Relaxed structures: F-43m GaAs(110) on Pnma MoO3(100)

2 cells of GaAs(110) on 3 of MoO3(100), with [1-10] along [001]; the film is strained by −2.1% and −2.3% in the plane and +1.4% along its normal. The learned potential PET-MAD placed the film on the substrate, for up to three pairs of terminations. DFT then relaxed up to 6 Å on each side of the interface, with the rest of the substrate held and the rest of the film rigid, and the same atoms of each slab alone.

The interface (24 As, 24 Ga, 18 Mo and 54 O atoms), relaxed in r2SCAN+rVV10:
120
Lattice="0 3.9015 0 -11.0606 0 0 0 0 57.6" pbc="T T F"
O -10.141 0.112 6.752
O -6.455 0.112 6.752
O -2.768 0.112 6.752
Mo -10.141 0.282 8.409
Mo -6.454 0.282 8.409
Mo -2.768 0.282 8.409
O -10.143 2.015 8.625
O -6.456 2.015 8.625
O -2.769 2.015 8.625
O -8.299 3.886 8.95
O -4.612 3.886 8.95
O -0.925 3.886 8.95
O -10.143 0.001 10.787
O -6.456 0.001 10.787
O -2.77 0.001 10.787
O -8.3 1.88 11.086
O -4.614 1.88 11.086
O -0.927 1.88 11.086
Mo -8.297 3.609 11.314
Mo -4.61 3.609 11.314
Mo -0.923 3.609 11.314
O -8.296 3.767 12.979
O -4.609 3.767 12.979
O -0.922 3.767 12.979
O -10.139 1.817 13.574
O -6.452 1.817 13.574
O -2.765 1.817 13.574
Mo -10.139 1.651 15.24
Mo -6.452 1.651 15.24
Mo -2.765 1.651 15.24
O -10.139 3.819 15.462
O -6.452 3.819 15.462
O -2.765 3.819 15.462
O -8.296 1.95 15.77
O -4.609 1.95 15.77
O -0.922 1.95 15.77
O -10.139 1.951 17.591
O -6.452 1.951 17.591
O -2.765 1.951 17.591
O -8.296 0.082 17.899
O -4.609 0.082 17.899
O -0.922 0.082 17.899
Mo -8.296 2.25 18.121
Mo -4.609 2.25 18.121
Mo -0.922 2.25 18.121
O -8.296 2.085 19.787
O -4.609 2.085 19.787
O -0.922 2.085 19.787
O -10.139 0.134 20.382
O -6.452 0.134 20.382
O -2.765 0.134 20.382
Mo -10.133 0.329 22.041
Mo -6.428 0.303 22.045
Mo -2.775 0.3 22.044
O -10.157 2.057 22.222
O -6.396 2.036 22.259
O -2.777 2.037 22.276
O -8.269 0.037 22.517
O -0.956 0.03 22.62
O -4.577 0.028 22.678
O -10.124 3.884 24.214
O -6.455 0.003 24.41
O -2.757 3.897 24.622
O -8.294 1.893 24.668
O -0.898 1.915 24.725
O -4.617 1.937 24.87
Mo -8.318 3.662 24.859
Mo -0.874 3.682 24.871
Mo -4.63 0.152 25.025
O -8.558 3.822 26.512
O -0.463 3.856 26.54
O -4.837 3.873 26.747
As -2.297 1.908 28.175
As -7.228 1.897 28.25
Ga -5.893 3.848 28.431
Ga -0.938 3.86 28.495
Ga -8.718 1.905 30.17
As -10.181 3.857 30.172
Ga -3.2 1.905 30.365
As -4.609 3.856 30.493
As -7.492 1.906 32.328
Ga -0.404 3.856 32.277
As -1.84 1.906 32.382
Ga -6.084 3.857 32.385
Ga -8.783 1.906 34.373
Ga -3.252 1.906 34.373
As -10.194 3.858 34.373
As -4.663 3.858 34.373
As -7.428 1.907 36.398
As -1.898 1.907 36.398
Ga -6.017 3.857 36.398
Ga -0.487 3.857 36.398
Ga -8.783 1.906 38.422
Ga -3.252 1.906 38.422
As -10.194 3.858 38.422
As -4.663 3.858 38.422
As -7.428 1.907 40.447
As -1.898 1.907 40.447
Ga -6.017 3.857 40.447
Ga -0.487 3.857 40.447
Ga -8.783 1.906 42.471
Ga -3.252 1.906 42.471
As -10.194 3.858 42.471
As -4.663 3.858 42.471
As -7.428 1.907 44.496
As -1.898 1.907 44.496
Ga -6.017 3.857 44.496
Ga -0.487 3.857 44.496
Ga -8.798 1.905 46.497
Ga -3.268 1.905 46.497
As -10.219 3.857 46.539
As -4.689 3.857 46.539
As -7.426 1.902 48.515
As -1.895 1.902 48.515
Ga -6 3.853 48.637
Ga -0.47 3.853 48.637
Ga -9.198 1.899 50.141
Ga -3.668 1.899 50.141
As -10.399 3.85 50.832
As -4.869 3.85 50.832

The strained slab of F-43m GaAs(110) alone (24 As and 24 Ga atoms), relaxed in r2SCAN+rVV10:
48
Lattice="0 3.9015 0 -11.0606 0 0 0 0 35.84" pbc="T T F"
As -7.516 1.931 6.514
As -1.986 1.931 6.514
Ga -6.316 3.882 7.213
Ga -0.786 3.881 7.213
Ga -8.646 1.932 8.711
Ga -3.116 1.932 8.71
As -10.076 3.883 8.837
As -4.546 3.883 8.837
As -7.341 1.933 10.807
As -1.811 1.933 10.807
Ga -5.919 3.883 10.859
Ga -0.388 3.883 10.859
Ga -8.67 1.933 12.859
Ga -3.14 1.933 12.859
As -10.081 3.884 12.859
As -4.551 3.884 12.859
As -7.316 1.933 14.884
As -1.786 1.933 14.884
Ga -5.905 3.883 14.884
Ga -0.374 3.883 14.884
Ga -8.67 1.933 16.908
Ga -3.14 1.933 16.908
As -10.081 3.884 16.908
As -4.551 3.884 16.908
As -7.316 1.933 18.933
As -1.786 1.933 18.933
Ga -5.905 3.883 18.933
Ga -0.374 3.883 18.933
Ga -8.67 1.933 20.957
Ga -3.14 1.933 20.957
As -10.081 3.884 20.957
As -4.551 3.884 20.957
As -7.316 1.933 22.982
As -1.786 1.933 22.982
Ga -5.905 3.883 22.982
Ga -0.374 3.883 22.982
Ga -8.685 1.932 24.983
Ga -3.155 1.932 24.983
As -10.106 3.883 25.025
As -4.576 3.883 25.025
As -7.313 1.929 27.001
As -1.783 1.929 27.001
Ga -5.888 3.88 27.123
Ga -0.357 3.88 27.123
Ga -9.085 1.926 28.627
Ga -3.555 1.926 28.627
As -10.286 3.876 29.318
As -4.756 3.876 29.318
